Relaxed surfaces of Ba2ZnSe3 (Pnma)

Miller indices refer to the conventional cell with roughly a = 9.1 Å, b = 4.4 Å, c = 17.6 Å. A slab's termination, or an adsorbate's site, needn't be the most stable one. Unless it was free, the lattice is the bulk crystal's, which may come from another functional.

A (210) slab (32 Ba, 48 Se and 16 Zn atoms), relaxed in r2SCAN+rVV10:
96
Lattice="12.6657 0 0 0 17.6472 0 0 0 28.3043" pbc="T T F"
Se 11.223 12.672 7.997
Se 4.89 13.799 7.997
Ba 7.985 12.683 8.207
Ba 1.652 13.788 8.207
Zn 4.539 11.468 8.358
Zn 10.872 15.002 8.358
Se 2.317 10.655 8.735
Se 8.649 15.816 8.735
Ba 12.038 9.483 8.834
Ba 5.705 16.988 8.834
Se 6.296 10.138 9.128
Se 12.629 16.333 9.128
Se 3.218 1.196 9.254
Se 9.551 7.628 9.254
Ba 10.378 0.73 10.207
Se 7.229 1.817 10.161
Zn 4.931 2.545 10.206
Zn 11.264 6.278 10.206
Se 0.896 7.007 10.161
Ba 4.045 8.093 10.207
Se 10.886 3.93 10.422
Se 4.553 4.894 10.422
Ba 1.501 3.725 10.595
Ba 7.834 5.099 10.595
Zn 1.705 11.238 11.165
Zn 8.038 15.233 11.165
Ba 5.06 12.622 11.425
Se 8.302 12.794 11.374
Se 1.969 13.677 11.374
Ba 11.393 13.849 11.425
Ba 8.832 9.509 11.793
Se 12.002 10.645 11.832
Se 5.669 15.826 11.832
Ba 2.499 16.961 11.793
Se 0.062 1.225 12.532
Se 6.395 7.598 12.532
Se 3.257 10.076 12.615
Se 9.59 16.395 12.615
Ba 7.131 0.812 13.316
Ba 0.798 8.012 13.316
Se 3.953 1.816 13.403
Se 10.286 7.007 13.403
Ba 10.921 3.775 13.738
Se 7.661 4.039 13.689
Se 1.328 4.785 13.689
Ba 4.588 5.049 13.738
Zn 1.657 2.353 14.015
Zn 7.99 6.471 14.015
Zn 11.222 11.177 14.289
Zn 4.889 15.294 14.289
Ba 1.958 12.598 14.567
Se 5.218 12.862 14.615
Se 11.551 13.609 14.615
Ba 8.29 13.872 14.567
Se 8.925 10.64 14.901
Se 2.593 15.831 14.901
Ba 5.748 9.636 14.988
Ba 12.081 16.835 14.988
Se 9.622 1.252 15.69
Se 3.289 7.571 15.69
Se 0.151 10.049 15.773
Se 6.484 16.422 15.773
Ba 4.046 0.686 16.511
Se 0.877 1.822 16.473
Se 7.21 7.002 16.473
Ba 10.379 8.138 16.511
Ba 7.819 3.798 16.879
Se 4.576 3.971 16.93
Se 10.909 4.853 16.93
Ba 1.486 5.025 16.879
Zn 11.173 2.414 17.139
Zn 4.84 6.41 17.139
Ba 11.377 12.548 17.709
Ba 5.044 13.922 17.709
Se 1.993 12.754 17.883
Se 8.326 13.717 17.883
Ba 2.501 9.554 18.098
Se 5.65 10.641 18.143
Zn 7.947 11.369 18.098
Zn 1.614 15.102 18.098
Se 11.983 15.83 18.143
Ba 8.834 16.917 18.098
Se 9.661 10.019 19.05
Se 3.328 16.451 19.05
Se 6.582 1.314 19.176
Se 0.25 7.51 19.176
Ba 0.841 0.659 19.47
Ba 7.174 8.165 19.47
Se 10.562 1.831 19.569
Se 4.229 6.992 19.569
Zn 8.339 2.645 19.946
Zn 2.007 6.179 19.946
Ba 4.893 3.859 20.098
Ba 11.226 4.964 20.098
Se 1.655 3.848 20.307
Se 7.988 4.975 20.307

A (311) slab (40 Ba, 60 Se and 20 Zn atoms), relaxed in r2SCAN+rVV10:
120
Lattice="16.0409 0 0 3.6241 17.8232 0 0 0 28.3796" pbc="T T F"
Se 6.519 13.723 7.891
Se 4.534 8.759 8.061
Ba 13.336 0.447 8.336
Ba 7.042 10.601 8.287
Zn 5.897 15.93 8.406
Se 10.692 2.038 8.498
Se 3.653 16.765 8.501
Ba 9.4 14.753 8.77
Se 5.552 4.862 8.865
Ba 2.801 6.273 8.864
Zn 6.091 7.162 8.987
Se 9.994 11.518 9.008
Zn 12.243 12.313 9.21
Se 12.668 14.645 9.221
Se 8.312 7.835 9.508
Ba 8.663 4.432 9.583
Se 7.473 17.113 9.761
Ba 15.665 13.434 9.921
Se 13.803 10.83 10.131
Se 14.377 2.496 10.315
Zn 11.945 3.06 10.318
Se 11.664 5.479 10.348
Ba 11.355 8.729 10.389
Se 16.825 8.173 10.526
Ba 13.216 17.684 10.537
Ba 1.443 1.17 10.625
Se 2.743 13.319 10.567
Zn 18.696 15.772 10.56
Ba 3.391 10.119 10.748
Se 7.06 1.696 10.898
Se 16.235 16.462 10.93
Ba 14.776 5.611 11.189
Ba 5.839 14.297 11.221
Se 1.774 4.435 11.337
Zn 8.911 11.744 11.301
Se 6.432 11.091 11.447
Se 9.058 14.118 11.9
Ba 4.991 4.057 12.005
Se 4.387 7.342 12.118
Zn 1.992 6.813 12.196
Ba 12.1 13.047 12.437
Se 3.867 16.704 12.5
Se 10.756 2.084 12.628
Ba 7.589 8.25 12.723
Zn 8.286 2.549 12.794
Se 8.014 5.01 12.77
Ba 9.444 17.251 12.77
Se 10.132 10.353 12.862
Ba 15.691 9.888 13.041
Ba 13.846 0.969 13.135
Se 13.188 7.899 13.09
Se 15.254 13.154 13.074
Zn 15.015 15.584 13.134
Se 3.36 1.389 13.372
Se 12.578 16.154 13.409
Ba 11.164 5.244 13.573
Zn 5.249 11.338 13.743
Ba 18.312 14.061 13.762
Se 2.784 10.768 13.935
Se 14.205 4.141 13.997
Se 16.881 7.055 14.444
Se 5.46 13.682 14.382
Ba 1.353 3.762 14.617
Zn 14.416 6.485 14.636
Ba 8.501 12.579 14.807
Se 7.087 1.669 14.97
Se 16.305 16.435 15.007
Zn 4.651 2.239 15.246
Ba 5.819 16.854 15.245
Se 4.411 4.67 15.305
Ba 3.974 7.935 15.338
Se 6.477 9.924 15.29
Se 9.533 7.47 15.517
Ba 10.221 0.573 15.609
Se 11.651 12.814 15.609
Zn 11.379 15.274 15.585
Ba 12.076 9.573 15.657
Se 8.909 15.739 15.751
Se 15.798 1.12 15.879
Ba 7.565 4.777 15.943
Zn 17.673 11.01 16.183
Se 15.278 10.481 16.262
Ba 14.674 13.766 16.374
Se 10.607 3.705 16.48
Se 13.233 6.732 16.933
Se 17.891 13.389 17.043
Zn 10.754 6.079 17.078
Ba 13.826 3.526 17.158
Ba 4.889 12.212 17.191
Se 3.43 1.361 17.449
Se 12.605 16.127 17.481
Ba 16.275 7.704 17.632
Ba 6.449 0.139 17.842
Zn 0.969 2.051 17.82
Se 16.922 4.505 17.812
Ba 18.222 16.653 17.755
Se 2.84 9.65 17.854
Ba 8.31 9.094 17.99
Se 8.001 12.344 18.031
Zn 7.72 14.764 18.062
Se 5.288 15.328 18.064
Se 5.862 6.994 18.249
Ba 4 4.39 18.458
Se 12.192 0.711 18.618
Ba 11.002 13.392 18.796
Se 11.353 9.988 18.872
Se 6.997 3.179 19.159
Zn 7.422 5.51 19.17
Se 9.671 6.306 19.371
Zn 13.574 10.662 19.393
Ba 16.864 11.55 19.516
Se 14.113 12.962 19.515
Ba 10.265 3.071 19.61
Se 16.012 1.058 19.878
Se 8.973 15.785 19.881
Zn 13.768 1.893 19.974
Ba 6.329 17.376 20.044
Ba 12.623 7.223 20.092
Se 15.131 9.064 20.318
Se 13.146 4.1 20.488

A (214) slab (48 Ba, 72 Se and 24 Zn atoms), relaxed in r2SCAN+rVV10 with the first 54 atoms held:
144
Lattice="12.6657 0 0 -0.4259 21.7178 0 0 0 34.917" pbc="T T F"
Zn 0.971 14.494 14.716
Ba 1.766 18.403 14.698
Zn 4.51 3.545 14.841
Zn 4.244 9.366 14.932
Ba 6.562 16.227 15.076
Zn 7.357 20.135 15.058
Se 4.972 19.211 15.325
Se 12.293 7.47 15.614
Ba 0.873 10.581 15.56
Se 10.281 10.843 15.64
Se 8.914 18.329 15.615
Se 2.125 3.589 15.803
Ba 6.775 6.625 15.978
Ba 10.728 21.119 16.007
Se 3.949 11.506 16.116
Se 1.32 21.279 16.23
Ba 7.206 11.666 16.339
Ba 11.585 4.442 16.367
Se 3.569 7.478 16.542
Se 8.078 0.224 16.705
Se 6.067 3.597 16.731
Se 9.02 14.456 16.731
Ba 4.821 0.487 16.785
Se 0.296 13.575 17.021
Zn 10.577 12.65 17.288
Ba 11.372 16.558 17.269
Zn 1.45 1.701 17.413
Zn 1.184 7.522 17.504
Ba 3.502 14.383 17.648
Zn 4.297 18.291 17.629
Se 1.912 17.366 17.896
Ba 10.479 8.736 18.132
Se 9.233 5.626 18.186
Se 7.221 8.999 18.212
Se 5.854 16.485 18.186
Se 11.731 1.745 18.375
Ba 3.715 4.781 18.55
Ba 7.668 19.274 18.578
Se 0.889 9.661 18.687
Se 10.925 19.435 18.801
Ba 8.525 2.598 18.939
Ba 4.146 9.822 18.91
Se 0.509 5.634 19.114
Se 3.007 1.752 19.303
Se 5.96 12.611 19.302
Se 4.592 20.097 19.277
Ba 1.335 20.36 19.357
Se 9.902 11.73 19.592
Ba 8.312 14.713 19.841
Zn 7.517 10.805 19.859
Zn 10.63 21.574 19.984
Zn 10.79 5.677 20.075
Ba 0.442 12.538 20.219
Zn 1.237 16.446 20.201
Se 8.844 12.877 7.994
Ba 8.428 10.023 9.04
Zn 9.908 13.082 10.025
Ba 0.383 20.127 10.123
Se 2.914 0.594 10.243
Se 11.491 1.055 10.176
Ba 6.84 14.411 10.277
Zn 1.002 2.022 10.362
Se 3.696 14.594 10.422
Se 5.855 11.094 10.452
Se 8.301 7.209 10.762
Se 10.215 15.257 10.918
Ba 4.59 3.187 10.997
Se 7.708 3.206 11.023
Ba 10.721 4.006 11.446
Se 1.386 4.14 11.394
Ba 0.799 15.372 11.37
Ba 5.326 8.211 11.522
Se 2.476 18.245 11.534
Se 9.787 11.156 11.603
Zn 4.117 16.391 11.946
Se 6.41 17.257 11.962
Ba 4.996 20.151 12.146
Zn 7.6 5.335 12.172
Zn 7.37 11.264 12.345
Zn 10.798 0.243 12.467
Ba 9.56 18.004 12.586
Se 8.061 21.01 12.779
Ba 3.864 12.458 12.853
Se 2.732 9.243 13.036
Se 11.977 20.169 13.027
Se 0.652 12.711 13.094
Se 5.163 5.424 13.266
Ba 9.805 8.509 13.422
Ba 1.538 1.276 13.526
Se 6.991 13.379 13.465
Se 4.764 1.404 13.632
Ba 10.283 13.564 13.778
Ba 2.086 6.27 13.894
Se 11.138 2.105 14.07
Se 9.174 5.411 14.114
Se 6.704 9.342 14.092
Ba 7.875 2.305 14.155
Se 12.067 16.353 14.181
Se 3.302 15.45 14.428
Se 11.571 15.491 20.489
Se 2.807 14.587 20.736
Se 6.126 3.812 20.803
Ba 7.425 6.917 20.762
Se 4.162 7.118 20.847
Se 8.17 21.598 20.825
Ba 0.548 2.953 21.023
Ba 4.591 17.376 21.139
Se 10.535 7.819 21.285
Ba 1.096 7.947 21.391
Ba 5.495 0.714 21.495
Se 7.883 17.562 21.452
Se 10.137 3.799 21.651
Se 1.557 18.229 21.823
Se 2.897 10.772 21.89
Se 12.141 21.697 21.881
Se 6.813 9.93 22.138
Ba 11.01 18.483 22.064
Ba 5.314 12.937 22.331
Zn 4.501 8.98 22.45
Zn 7.504 19.677 22.572
Zn 7.699 3.888 22.745
Ba 9.878 10.79 22.771
Se 8.464 13.684 22.955
Zn 10.757 14.55 22.971
Se 5.087 19.785 23.314
Ba 9.974 1.012 23.395
Se 12.398 12.696 23.383
Se 1.248 5.083 23.523
Ba 4.579 5.217 23.471
Ba 1.409 15.569 23.547
Se 7.592 6.017 23.894
Ba 10.71 6.036 23.92
Se 4.659 15.684 23.999
Se 6.999 2.013 24.155
Se 11.178 16.346 24.495
Se 9.019 19.846 24.465
Zn 1.632 7.201 24.555
Ba 8.034 16.529 24.64
Se 3.808 8.168 24.741
Se 12.385 8.628 24.674
Ba 1.825 10.813 24.794
Zn 4.966 17.858 24.892
Ba 6.446 20.917 25.877
Se 6.03 18.064 26.923

A (212) slab (32 Ba, 48 Se and 16 Zn atoms), relaxed in r2SCAN+rVV10 with the first 44 atoms held:
96
Lattice="12.6657 0 0 6.1199 18.7479 0 0 0 28.6887" pbc="T T F"
Zn 10.79 4.414 12.1
Zn 10.843 13.736 12.245
Se 3.007 0.428 12.434
Ba 7.419 5.754 12.371
Se 4.161 6.028 12.376
Se 15.566 9.802 12.433
Ba 5.252 11.971 12.374
Se 10.494 6.796 12.651
Ba 13.752 7.011 12.822
Se 8.458 12.92 12.756
Ba 14.214 14.942 12.888
Se 6.842 9.033 12.954
Se 17.471 15.157 13.059
Se 6.173 2.778 13.276
Ba 10.048 9.982 13.335
Se 12.4 12.151 13.277
Se 11.138 15.925 13.334
Ba 7.881 16.199 13.339
Zn 4.457 8.217 13.464
Zn 17.176 17.539 13.61
Ba 13.321 2.065 13.858
Se 10.114 3.04 14.166
Se 14.791 17.845 14.522
Ba 5.465 0.072 14.831
Zn 7.73 3.345 15.079
Zn 7.783 12.667 15.224
Ba 4.359 4.685 15.35
Se 13.767 4.96 15.355
Se 12.506 8.733 15.412
Ba 14.858 10.902 15.353
Se 6.067 18.107 15.413
Se 7.434 5.727 15.63
Se 5.398 11.851 15.735
Ba 10.692 5.943 15.801
Se 3.782 7.965 15.933
Ba 11.154 13.874 15.867
Se 14.411 14.089 16.038
Se 3.113 1.709 16.255
Ba 6.988 8.914 16.314
Se 9.34 11.083 16.255
Se 8.078 14.856 16.313
Ba 17.487 15.131 16.318
Zn 14.063 7.149 16.443
Zn 14.116 16.471 16.588
Ba 6.714 4.204 8.298
Se 3.639 5.117 8.457
Se 7.29 7.149 9.334
Se 6.021 10.971 9.444
Se 5.958 1.481 9.475
Ba 10.497 6.94 9.506
Se 13.589 7.865 9.548
Zn 14.312 5.596 9.611
Ba 8.511 12.837 9.556
Zn 13.753 14.714 9.685
Ba 4.275 8.134 9.79
Se 11.472 13.973 9.802
Se 7.814 16.306 9.874
Se 15.521 13.222 10.021
Ba 17.224 16.031 10.002
Se 9.975 10.074 10.1
Se 9.316 3.948 10.193
Se 14.193 16.979 10.18
Zn 7.602 9.373 10.326
Ba 10.976 17.337 10.277
Ba 13.182 11.031 10.394
Ba 3.791 3.149 10.999
Zn 7.348 18.352 11.012
Se 13.2 4.106 11.204
Se 11.639 0.144 11.586
Ba 8.479 1.228 11.589
Ba 10.307 0.909 17.1
Se 7.147 1.993 17.103
Se 11.705 16.779 17.485
Zn 4.892 2.533 17.677
Ba 8.449 17.736 17.69
Ba 11.723 9.854 18.295
Ba 1.264 3.547 18.411
Zn 4.638 11.512 18.363
Se 10.713 3.906 18.509
Se 15.589 16.937 18.496
Se 14.931 10.811 18.588
Ba 7.681 4.853 18.686
Se 9.384 7.662 18.668
Se 4.425 4.578 18.815
Se 13.433 6.912 18.886
Ba 7.964 12.75 18.899
Zn 11.152 6.171 19.003
Ba 3.729 8.047 19.133
Se 11.317 13.02 19.14
Zn 10.594 15.289 19.078
Se 12.828 0.656 19.214
Se 6.219 9.914 19.244
Ba 14.409 13.945 19.183
Se 4.95 13.735 19.354
Se 8.601 15.768 20.232
Ba 5.526 16.681 20.391

A (015) slab (32 Ba, 48 Se and 16 Zn atoms), relaxed in r2SCAN+rVV10:
96
Lattice="9.1053 0 0 0 28.2113 0 0 0 27.4509" pbc="T T F"
Se 7.485 11.857 7.777
Se 6.173 25.962 7.777
Se 1.512 6.891 8.319
Se 3.04 20.997 8.319
Ba 2.816 4.029 8.408
Ba 1.737 18.134 8.408
Se 4.693 1.574 8.892
Se 8.965 15.679 8.892
Zn 7.461 13.823 9.029
Zn 6.197 27.929 9.029
Ba 0.549 9.989 9.064
Ba 4.004 24.095 9.064
Zn 3.298 7.289 9.751
Zn 1.254 21.395 9.751
Ba 5.639 11.059 10.196
Ba 8.019 25.164 10.196
Se 4.725 5.457 10.447
Se 8.933 19.563 10.447
Se 8.137 0.128 10.528
Se 5.521 14.233 10.528
Se 7.454 8.474 10.711
Se 6.204 22.58 10.711
Ba 6.867 3.036 10.805
Ba 6.791 17.142 10.805
Ba 2.506 0.435 11.046
Ba 2.047 14.54 11.046
Se 1.238 3.436 11.087
Se 3.05 9.193 11.142
Se 3.315 17.542 11.087
Se 1.503 23.299 11.142
Se 0.018 11.973 11.688
Se 4.535 26.078 11.688
Ba 0.689 6.644 11.809
Ba 3.864 20.75 11.809
Zn 3.389 4.143 12.127
Zn 1.164 18.248 12.127
Zn 7.97 9.994 12.586
Zn 5.688 24.1 12.586
Se 4.575 2.078 13.025
Ba 5.355 7.531 12.954
Se 9.083 16.183 13.025
Ba 8.303 21.637 12.954
Se 7.453 5.034 13.431
Se 6.205 19.14 13.431
Se 5.776 10.728 13.521
Ba 6.845 13.715 13.532
Se 7.882 24.833 13.521
Ba 6.813 27.821 13.532
Ba 2.26 11.062 13.918
Se 3.329 14.049 13.93
Ba 2.292 25.167 13.918
Se 1.223 28.155 13.93
Se 2.901 5.637 14.02
Se 1.652 19.743 14.02
Se 0.023 8.593 14.426
Se 4.53 22.699 14.426
Ba 0.802 3.14 14.497
Ba 3.75 17.245 14.497
Zn 3.418 0.677 14.865
Zn 1.135 14.782 14.865
Zn 7.942 6.529 15.324
Zn 5.716 20.634 15.324
Ba 5.242 4.027 15.642
Ba 8.416 18.133 15.642
Se 9.088 12.804 15.763
Se 4.57 26.91 15.763
Se 7.603 1.478 16.308
Se 6.055 15.583 16.308
Se 5.79 7.235 16.364
Ba 7.059 10.237 16.405
Se 7.868 21.341 16.364
Ba 6.599 24.342 16.405
Ba 2.314 7.635 16.645
Ba 2.238 21.741 16.645
Se 2.901 2.197 16.74
Se 1.651 16.302 16.74
Se 3.585 10.544 16.923
Se 0.968 24.649 16.923
Se 0.173 5.214 17.004
Se 4.38 19.32 17.004
Ba 3.467 13.718 17.255
Ba 1.086 27.824 17.255
Zn 7.851 3.382 17.7
Zn 5.807 17.487 17.7
Ba 5.101 0.682 18.387
Zn 1.645 10.954 18.422
Ba 8.557 14.788 18.387
Zn 2.908 25.06 18.422
Se 0.14 9.098 18.559
Se 4.413 23.203 18.559
Ba 7.369 6.643 19.043
Ba 6.289 20.748 19.043
Se 6.065 3.78 19.132
Se 7.593 17.886 19.132
Se 1.62 12.92 19.674
Se 2.933 27.026 19.674

A (113) slab (32 Ba, 48 Se and 16 Zn atoms), relaxed in r2SCAN+rVV10:
96
Lattice="10.1136 0 0 -4.3655 21.2788 0 0 0 29.1575" pbc="T T F"
Ba -1.327 12.095 7.981
Se 1.394 2.039 8.187
Se 8.192 9.019 8.406
Se 2.018 9.847 8.393
Se 5.771 12.015 8.658
Se 3.054 19.277 8.764
Ba 8.712 0.988 9.055
Se -1.85 15.254 9.206
Ba 1.149 16.795 9.229
Ba 8.568 6.214 9.444
Zn 6.089 14.192 9.436
Zn 1.112 20.471 9.365
Zn 0.092 9.47 9.722
Se -0.929 19.261 9.795
Zn 1.259 3.548 9.901
Ba 6.226 17.862 9.93
Se 4.107 15.47 9.965
Ba 3.314 7.603 10.132
Ba 3.022 12.26 10.328
Se 5.818 1.305 10.371
Se 3.163 4.47 10.945
Se -0.284 11.668 10.928
Ba 2.746 0.927 11.169
Se 9.253 3.501 11.24
Ba 6.894 10.227 11.188
Se 6.326 6.852 11.529
Se 0.233 7.617 11.592
Se 5.571 20.749 11.561
Zn -0.815 18.392 12.191
Se 3.796 9.822 12.275
Se 1.146 16.918 12.333
Ba -1.011 14.424 12.409
Ba 2.502 20.014 12.356
Ba 6.207 3.801 12.487
Zn 9.525 1.568 12.857
Se 6.137 12.958 12.865
Zn 8.246 7.288 13.035
Se -2.882 17.155 12.971
Ba 4.245 15.629 13.275
Ba 1.313 5.108 13.434
Se 2.201 13.188 13.536
Ba 0.864 10.199 13.632
Se -0.448 20.319 13.665
Zn 4.194 11.787 13.761
Se 1.418 1.986 14.186
Se 7.846 9.39 14.214
Se 7.553 1.268 14.413
Ba 4.961 7.906 14.557
Ba -3.578 20.016 14.601
Se 8.309 5.375 14.744
Se 3.651 18.533 14.944
Se 4.33 4.658 14.971
Zn -2.811 16.135 15.396
Se 1.831 7.604 15.493
Ba 0.518 17.723 15.526
Se -0.819 14.734 15.622
Ba 4.435 1.535 15.724
Ba 7.252 12.294 15.882
Zn 3.251 20.634 16.122
Se 4.264 10.767 16.186
Zn 6.337 5.075 16.3
Se 5.36 14.964 16.292
Ba -0.459 2.842 16.67
Ba 2.394 13.499 16.748
Ba -1.119 7.908 16.801
Se 0.237 11.004 16.825
Se -2.414 18.1 16.882
Zn 2.198 9.53 16.967
Se 5.925 7.173 17.596
Se 1.149 20.305 17.565
Se 5.17 21.07 17.629
Se 6.609 3.142 17.918
Ba 3.002 5.717 17.989
Ba 4.602 17.695 17.97
Se 2.586 2.174 18.213
Se 1.666 16.254 18.229
Se -0.07 5.338 18.786
Ba -1.639 15.663 18.829
Ba -1.931 20.319 19.025
Ba 5.27 10.06 19.228
Se 7.389 12.452 19.193
Zn 4.489 3.095 19.256
Se 2.312 8.661 19.363
Zn 1.291 18.452 19.435
Ba 7.294 0.43 19.714
Zn 5.407 13.731 19.722
Zn 0.271 7.451 19.793
Ba 0.234 11.127 19.929
Se 3.233 12.668 19.952
Ba 7.149 5.656 20.102
Se -1.671 8.645 20.394
Se 5.726 15.907 20.499
Se -0.635 18.075 20.765
Se 3.304 18.903 20.751
Se 4.354 4.604 20.971
Ba 2.709 15.828 21.177

A (114) slab (32 Ba, 48 Se and 16 Zn atoms), relaxed in r2SCAN+rVV10 with the first 46 atoms held:
96
Lattice="10.1136 0 0 -2.4494 23.722 0 0 0 29.6103" pbc="T T F"
Zn 1.962 13.398 12.313
Ba 5.132 11.171 12.372
Ba 4.6 4.714 12.8
Se -0.109 19.15 12.849
Ba 2.949 20.557 12.813
Se 1.707 3.215 12.859
Se 1.225 7.254 12.888
Se 5.203 8.01 12.865
Zn 5.436 0.811 13.122
Se 4.936 23.053 13.06
Ba 4.713 16.143 13.281
Ba 8.699 2.396 13.381
Zn 7.977 17.729 13.54
Se 6.027 19.209 13.602
Se 8.21 10.53 13.797
Se 2.074 11.285 13.774
Se 1.592 15.324 13.803
Ba -2.099 21.705 13.849
Se 0.958 23.111 13.813
Ba -1.302 13.825 13.862
Zn 1.337 5.141 14.349
Ba 8.281 7.369 14.29
Se 5.691 13.393 14.732
Se 5.806 2.498 14.878
Ba 3.216 8.522 15.32
Zn 0.046 10.75 15.262
Ba 2.684 2.066 15.748
Se 9.904 0.567 15.807
Se 9.422 4.606 15.836
Se 3.287 5.361 15.814
Se 8.089 16.502 15.797
Ba 1.033 17.908 15.761
Se 3.02 20.404 16.008
Zn 1.07 21.884 16.071
Ba 2.797 13.495 16.229
Ba 4.334 23.47 16.329
Zn 6.061 15.08 16.488
Se 4.111 16.561 16.551
Se 6.294 7.881 16.745
Se 0.158 8.637 16.723
Ba 6.896 11.177 16.81
Se -0.324 12.676 16.751
Ba 6.098 19.056 16.798
Se -0.958 20.463 16.762
Ba 6.365 4.72 17.238
Zn 9.534 2.493 17.297
Se 2.372 15.769 7.736
Ba 2.256 18.995 8.039
Ba 2.404 12.681 8.678
Se -0.634 18.682 8.778
Zn 3.642 15.872 9.671
Se 9.318 2.124 9.833
Se 3.61 5.694 9.835
Se 1.941 21.708 9.861
Se 3.192 9.963 9.961
Ba 4.959 23.372 9.978
Zn -0.168 20.51 10.315
Zn 7.352 3.282 10.537
Ba 0.649 5.113 10.533
Ba 6.868 18.857 10.517
Se -2.167 21.923 10.593
Se 3.692 18.032 10.685
Se 0.1 13.121 10.759
Ba 2.368 0.636 10.869
Se 5.335 1.944 10.893
Zn 3.804 7.771 10.898
Ba 0.458 16.438 10.878
Se 4.091 13.923 10.995
Ba 0.402 9.971 11.524
Se 7.576 16.056 11.801
Se 7.75 5.167 11.855
Se 3.746 10.724 17.756
Se 1.471 23.557 17.809
Ba 0.981 5.92 18.086
Se 7.406 1.968 18.616
Zn 7.692 8.12 18.712
Se 6.161 13.947 18.717
Ba -0.985 15.255 18.741
Ba -1.524 23.175 18.732
Se 1.283 2.77 18.851
Se 5.355 21.581 18.926
Se 1.1 17.69 19.018
Ba 0.734 10.778 19.078
Zn 4.144 12.609 19.073
Ba 2.179 20.756 19.094
Zn -0.899 19.104 19.295
Se 8.304 5.928 19.649
Ba 4.088 16.241 19.632
Se 7.106 17.905 19.75
Se 7.887 10.197 19.775
Se 2.178 13.767 19.777
Zn 7.855 0.019 19.939
Se -0.433 20.931 20.832
Ba 9.092 3.21 20.932
Ba 6.79 20.618 21.571
Se 9.125 0.122 21.874

A (114) slab (48 Ba, 72 Se and 24 Zn atoms), relaxed in r2SCAN+rVV10 with the first 46 atoms held:
144
Lattice="10.1136 0 0 -2.4494 23.722 0 0 0 35.5068" pbc="T T F"
Ba 3.216 8.522 15.32
Zn 0.046 10.75 15.262
Ba 2.684 2.066 15.748
Se 9.904 0.567 15.807
Se 9.422 4.606 15.836
Se 3.287 5.361 15.814
Se 8.089 16.502 15.797
Ba 1.033 17.908 15.761
Se 3.02 20.404 16.008
Zn 1.07 21.884 16.071
Ba 2.797 13.495 16.229
Ba 4.334 23.47 16.329
Zn 6.061 15.08 16.488
Se 4.111 16.561 16.551
Se 6.294 7.881 16.745
Se 0.158 8.637 16.723
Ba 6.896 11.177 16.81
Se -0.324 12.676 16.751
Ba 6.098 19.056 16.798
Se -0.958 20.463 16.762
Ba 6.365 4.72 17.238
Zn 9.534 2.493 17.297
Se 3.775 10.745 17.68
Se 1.44 23.571 17.826
Zn 8.243 8.101 18.21
Ba 1.299 5.874 18.269
Se 6.173 13.853 18.745
Ba -0.883 15.26 18.709
Ba -1.681 23.139 18.696
Se 7.506 1.957 18.784
Se 1.371 2.713 18.762
Se 5.539 21.64 18.756
Se 1.104 17.756 18.956
Zn -0.846 19.236 19.019
Ba 0.881 10.846 19.177
Ba 2.418 20.821 19.278
Zn 4.145 12.432 19.436
Se 2.195 13.912 19.499
Se 4.378 5.233 19.693
Se 8.356 5.988 19.671
Se 7.873 10.027 19.7
Ba 4.182 16.408 19.746
Se 7.239 17.814 19.71
Ba 4.98 8.528 19.759
Ba 4.449 2.072 20.186
Zn 5.169 23.566 20.245
Se 2.419 15.807 7.757
Ba 2.343 19.006 8.016
Ba 2.462 12.751 8.667
Se -0.6 18.725 8.661
Se 3.541 5.842 9.738
Zn 3.691 15.912 9.706
Se 1.981 21.791 9.73
Se 9.355 2.145 9.815
Se 3.315 10.045 9.909
Zn -0.189 20.738 9.873
Ba 4.976 23.407 9.976
Zn 7.394 3.266 10.548
Ba 0.623 5.095 10.55
Se -2.136 21.989 10.532
Ba 6.97 18.898 10.582
Se 3.757 18.083 10.684
Zn 3.912 7.879 10.792
Se 0.161 13.087 10.755
Ba 2.395 0.7 10.85
Se 5.363 1.979 10.889
Ba 0.468 16.467 10.851
Se 4.14 13.954 11.012
Ba 0.58 9.966 11.569
Se 7.742 5.206 11.8
Se 7.584 16.055 11.786
Ba 5.207 11.166 12.336
Zn 2.011 13.405 12.316
Ba 4.586 4.878 12.615
Se 1.732 3.18 12.847
Se 5.21 8.087 12.848
Ba 2.862 20.569 12.78
Se -0.158 19.079 12.856
Se 1.106 7.171 13.002
Zn 5.484 0.827 13.133
Se 4.981 23.03 13.055
Ba 4.762 16.2 13.334
Ba 8.749 2.443 13.467
Zn 8.026 17.693 13.587
Se 6.042 19.245 13.634
Se 8.296 10.56 13.679
Se 1.6 15.358 13.732
Ba -1.3 13.834 13.798
Ba -2.025 21.701 13.827
Se 0.978 23.132 13.771
Se 2.193 11.341 13.867
Ba 8.202 7.363 14.208
Zn 1.32 5.154 14.376
Se 5.704 13.399 14.73
Se 5.809 2.524 14.847
Se 1.855 8.07 20.66
Se -0.489 20.917 20.776
Zn 6.344 5.44 21.13
Ba 9.576 3.231 21.299
Se 3.021 22.975 21.64
Se 4.237 11.184 21.736
Ba 7.24 12.615 21.68
Ba 6.515 20.482 21.709
Se 9.482 0.034 21.828
Se 3.615 18.958 21.775
Se -0.828 15.071 21.873
Zn 7.303 16.623 21.92
Ba 9.029 8.151 22.04
Ba 0.453 18.116 22.173
Zn 2.18 9.767 22.374
Se 6.558 3.423 22.505
Se 0.234 11.286 22.452
Se 2.455 2.507 22.659
Se 5.932 7.414 22.66
Ba 2.353 13.747 22.727
Se 5.373 15.237 22.651
Ba 3.079 5.716 22.892
Zn 3.204 20.911 23.191
Ba 0.008 23.15 23.17
Se -0.078 5.388 23.707
Se 7.744 18.261 23.721
Ba 7.085 0.628 23.938
Se 1.075 20.362 24.495
Se 2.302 8.615 24.618
Zn 3.752 2.715 24.715
Ba 5.269 9.894 24.656
Ba 4.747 17.849 24.656
Se 1.458 16.233 24.823
Se 5.054 21.229 24.751
Ba 8.358 15.418 24.925
Ba 7.042 5.499 24.957
Zn 0.27 7.328 24.959
Se 7.351 12.327 24.975
Ba 0.239 10.909 25.53
Se 4.349 0.549 25.598
Zn 5.403 13.578 25.633
Se 8.423 8.449 25.692
Se 4.123 4.752 25.769
Se 3.234 12.525 25.777
Zn 1.524 18.404 25.801
Se 5.815 15.591 26.846
Ba 2.753 21.565 26.84
Ba 2.872 15.31 27.491
Se 2.796 18.509 27.749
